Relaxed surfaces of VTe2 (Pnnm)

Miller indices refer to the conventional cell with roughly a = 5.6 Å, b = 6.8 Å, c = 4.2 Å. A slab's termination, or an adsorbate's site, needn't be the most stable one. Unless it was free, the lattice is the bulk crystal's, which may come from another functional.

A (120) slab (64 Te and 32 V atoms), relaxed in r2SCAN+rVV10:
96
Lattice="8.2825 0 0 0 26.0281 0 0 0 26.2088" pbc="T T F"
Te 0 10.898 7.842
Te 0 23.912 7.842
Te 4.141 1.332 8.318
Te 4.141 14.346 8.318
Te 2.029 4.446 8.544
Te 6.254 4.446 8.544
Te 2.029 17.46 8.544
Te 6.254 17.46 8.544
Te 0 1.178 8.764
Te 4.141 10.499 8.836
V 2.217 12.477 8.806
V 6.065 12.477 8.806
Te 0 14.193 8.764
Te 4.141 23.513 8.836
V 2.218 25.491 8.806
V 6.065 25.491 8.806
Te 2.182 7.247 8.893
Te 6.1 7.247 8.893
Te 2.182 20.261 8.893
Te 6.1 20.261 8.893
V 0 8.696 9.211
V 0 21.71 9.212
V 4.141 3.505 10.055
V 4.141 16.519 10.054
V 0 3.417 10.151
V 0 16.431 10.151
Te 4.141 9.419 11.525
Te 2.09 12.684 11.514
Te 6.192 12.684 11.514
Te 4.141 22.433 11.525
Te 2.09 25.698 11.514
Te 6.192 25.698 11.514
V 2.054 7.569 11.648
V 6.228 7.569 11.648
Te 0 9.461 11.648
V 2.054 20.583 11.648
V 6.228 20.583 11.648
Te 0 22.475 11.648
Te 4.141 5.741 11.722
Te 4.141 18.755 11.722
Te 2.099 2.513 11.786
Te 6.184 2.513 11.786
Te 0 5.692 11.797
Te 2.099 15.527 11.786
Te 6.184 15.527 11.786
Te 0 18.706 11.797
V 4.141 11.66 13.088
V 0 11.763 13.121
V 4.141 24.674 13.088
V 0 24.777 13.121
Te 4.141 4.716 14.412
Te 2.043 7.896 14.422
Te 6.24 7.896 14.422
Te 4.141 17.73 14.412
Te 2.043 20.91 14.422
Te 6.24 20.91 14.422
Te 0 4.667 14.487
Te 0 17.681 14.487
Te 4.141 0.947 14.561
V 2.087 2.84 14.561
V 6.196 2.84 14.561
Te 4.141 13.961 14.561
V 2.087 15.854 14.561
V 6.196 15.854 14.561
Te 0 0.99 14.684
Te 2.051 10.739 14.694
Te 6.232 10.739 14.694
Te 0 14.004 14.684
Te 2.051 23.753 14.694
Te 6.232 23.753 14.694
V 4.141 6.992 16.057
V 4.141 20.006 16.057
V 0 6.903 16.154
V 0 19.917 16.154
V 4.141 1.713 16.997
V 4.141 14.727 16.997
Te 1.959 3.161 17.316
Te 6.324 3.161 17.316
Te 1.959 16.176 17.316
Te 6.324 16.176 17.316
Te 4.141 9.23 17.445
V 1.924 10.946 17.402
V 6.359 10.946 17.402
Te 0 12.924 17.373
Te 4.141 22.244 17.445
V 1.924 23.96 17.402
V 6.359 23.96 17.402
Te 0 25.938 17.373
Te 2.112 5.963 17.664
Te 6.17 5.963 17.664
Te 2.112 18.977 17.664
Te 6.17 18.977 17.664
Te 0 9.077 17.891
Te 0 22.091 17.891
Te 4.141 12.525 18.367
Te 4.141 25.539 18.367

A (120) slab (32 Te and 16 V atoms, net moment 0.1 μB), relaxed in r2SCAN+rVV10 with the first 26 atoms held:
48
Lattice="4.1412 0 0 0 26.0281 0 0 0 29.408" pbc="T T F"
V 0 11.711 11.792
V 0 24.725 11.792
Te 0 4.667 13.137
Te 2.071 7.908 13.104
Te 0 17.681 13.137
Te 2.071 20.922 13.104
V 2.071 2.818 13.248
V 2.071 15.832 13.248
Te 0 0.97 13.358
Te 2.071 10.743 13.391
Te 0 13.984 13.358
Te 2.071 23.757 13.391
V 0 6.939 14.704
V 0 19.953 14.704
Te 2.071 3.136 16.017
Te 0 12.909 16.05
Te 2.071 16.15 16.017
Te 0 25.923 16.05
V 2.071 11.06 16.16
V 2.071 24.074 16.16
Te 2.071 5.971 16.304
Te 0 9.211 16.271
Te 2.071 18.985 16.304
Te 0 22.225 16.271
V 0 2.167 17.616
V 0 15.181 17.616
Te 2.071 16.823 7.29
V 0 16.553 8.876
Te 2.071 12.604 10.119
Te 0 18.808 10.341
Te 0 22.491 10.275
V 2.071 20.715 10.41
Te 2.071 15.411 10.489
Te 2.071 0.093 10.676
Te 2.071 0.808 18.757
Te 0 8.105 18.822
Te 2.071 11.236 18.966
V 2.071 19.273 19.009
Te 0 21.114 18.953
Te 0 4.466 19.132
V 2.071 6.269 19.104
Te 2.071 14.09 19.149
Te 0 17.39 19.341
V 0 10.153 20.646
Te 2.071 8.509 21.518
V 2.071 14.242 21.824
Te 0 16.104 21.933
Te 0 12.406 22.089

A (210) slab (32 Te and 16 V atoms), relaxed in r2SCAN+rVV10 with the first 18 atoms held:
48
Lattice="4.1412 0 0 0 29.2223 0 0 0 24.8326" pbc="T T F"
Te 2.071 10.264 10.606
Te 2.071 24.875 10.606
V 2.071 0.006 11.171
V 2.071 14.617 11.171
Te 2.071 4.36 11.735
Te 2.071 18.971 11.735
Te 0 13.201 12.365
Te 0 27.813 12.365
V 0 10.444 12.468
V 0 25.055 12.468
Te 0 7.686 12.571
Te 0 22.297 12.571
Te 2.071 1.916 13.2
Te 2.071 16.527 13.2
V 2.071 6.27 13.765
V 2.071 20.881 13.765
Te 2.071 10.624 14.329
Te 2.071 25.235 14.329
Te 0 9.707 7.265
Te 0 24.319 7.265
Te 2.071 4.449 8.077
Te 2.071 19.061 8.077
V 2.071 8.461 8.671
V 2.071 23.072 8.671
Te 2.071 13.161 8.752
Te 2.071 27.772 8.752
V 0 11.454 9.245
V 0 26.065 9.245
V 0 4.13 9.772
Te 0 6.934 9.801
V 0 18.741 9.772
Te 0 21.545 9.801
Te 0 1.509 10.151
Te 0 16.12 10.151
Te 0 4.84 14.806
Te 0 19.451 14.806
Te 0 14.003 15.145
Te 0 28.614 15.145
V 0 2.173 15.161
V 0 16.784 15.161
Te 2.071 8.154 15.666
Te 2.071 22.765 15.666
V 2.071 12.497 16.321
V 2.071 27.108 16.321
Te 2.071 2.052 16.844
Te 2.071 16.663 16.844
Te 0 11.985 17.869
Te 0 26.596 17.869

A (110) slab (16 Te and 8 V atoms), relaxed in r2SCAN+rVV10:
24
Lattice="4.1412 0 0 0 8.7412 0 0 0 31.2291" pbc="T T F"
Te 2.071 6.146 7.501
Te 0 2.524 8.4
V 0 5.175 8.957
V 2.071 0.881 9.135
Te 0 7.854 9.883
Te 2.071 4.82 10.9
Te 2.071 2.068 11.625
Te 0 7.773 12.749
V 2.071 6.043 13.436
V 0 1.693 13.46
Te 0 4.344 14.149
Te 2.071 1.309 15.291
Te 2.071 7.268 15.938
Te 0 4.233 17.08
V 2.071 2.533 17.794
V 0 6.884 17.769
Te 0 0.804 18.48
Te 2.071 6.509 19.605
Te 2.071 3.756 20.329
Te 0 0.723 21.347
V 2.071 7.696 22.094
V 0 3.402 22.272
Te 0 6.053 22.83
Te 2.071 2.432 23.729

A (121) slab (40 Te and 20 V atoms), relaxed in r2SCAN+rVV10:
60
Lattice="9.6726 0 0 -2.8329 13.6233 0 0 0 26.4708" pbc="T T F"
Te 7.447 0.91 7.677
Te 6.964 10.618 7.752
Te -0.582 3.952 8.094
Te 4.247 2.56 8.528
Te 2.702 9.322 8.609
Te 6.129 7.27 8.671
V 5.979 12.702 8.887
Te 0.782 12.345 9.427
V 5.63 0.396 9.538
V 6.844 3.041 9.546
Te 2.399 5.8 9.504
V 1.736 3.109 9.573
V 5.129 9.528 9.591
Te -0.223 6.926 9.725
Te 1.197 0.349 9.824
V 0.368 9.656 9.788
Te 6.003 5.396 10.779
Te 4.432 12.033 10.802
Te 7.553 10.072 10.985
Te -0.578 3.295 11.11
Te 5.592 1.777 11.871
V 6.923 12.605 11.947
V 3.554 5.8 12.008
Te 4.138 8.505 11.995
V 2.061 12.586 11.986
Te 2.969 3.078 12.095
V 8.388 5.824 12.096
Te 1.575 9.837 12.221
Te 9.132 1.374 13.235
Te 7.776 8.274 13.241
Te 1.158 6.267 13.258
Te -0.32 12.989 13.252
Te 5.879 11.427 14.268
V 1.902 1.816 14.397
Te 7.321 4.562 14.398
V 6.736 1.84 14.485
V 0.533 8.66 14.545
V 5.396 8.678 14.508
Te 3.318 12.759 14.497
Te 4.698 5.864 14.621
Te 1.195 4.345 15.383
Te -0.095 11.192 15.509
Te 4.287 2.244 15.715
Te 3.024 9.232 15.688
Te -0.581 7.292 16.667
V 7.085 11.609 16.698
Te 0.839 0.712 16.766
V 8.554 4.533 16.919
V 3.445 4.6 16.946
V 2.328 11.738 16.902
Te 7.891 1.842 16.989
V 4.66 7.245 16.953
Te 6.672 8.92 17.067
V 1.478 8.561 17.601
Te 4.165 0.373 17.824
Te 4.756 11.945 17.883
Te 6.043 5.083 17.964
Te 1.198 3.691 18.4
Te 0.502 10.643 18.744
Te 2.842 6.734 18.814
